Relaxed structures: ZrSeS on GeBi2Te4

In the stack, the two sheets are strained by up to about 3% to share a cell.

The stack (Bi6Ge3S4Se4Te12Zr4), relaxed in r2SCAN+rVV10:
33
Lattice="7.4787 0 0 -3.7393 6.4767 0 0 0 31.4249" pbc="T T F"
Te 0 0 6.999
Te 3.739 2.159 6.998
Te 0 4.318 6.998
Bi 4.985 0 8.74
Bi 1.247 2.16 8.74
Bi -2.493 4.317 8.74
Te 2.493 0 10.848
Te -1.246 2.159 10.848
Te 2.493 4.318 10.848
Ge 0 0 12.498
Ge 3.74 2.159 12.502
Ge 0 4.318 12.502
Te 4.987 0 14.155
Te 1.245 2.16 14.155
Te -2.493 4.318 14.154
Bi -1.243 2.159 16.26
Bi 2.49 4.32 16.26
Bi -1.248 6.474 16.26
Te 0.003 0.001 18.01
Te 3.735 2.156 17.994
Te 0.002 4.32 18.013
S 0.309 2.329 21.413
S 4.051 2.33 21.44
S -1.56 5.568 21.413
S 2.174 5.564 21.415
Zr 0.312 0.17 22.808
Zr 4.051 0.167 22.808
Zr -1.556 3.41 22.807
Zr 2.179 3.409 22.807
Se 2.178 1.248 24.422
Se 5.921 1.248 24.422
Se 0.31 4.487 24.426
Se 4.05 4.49 24.421
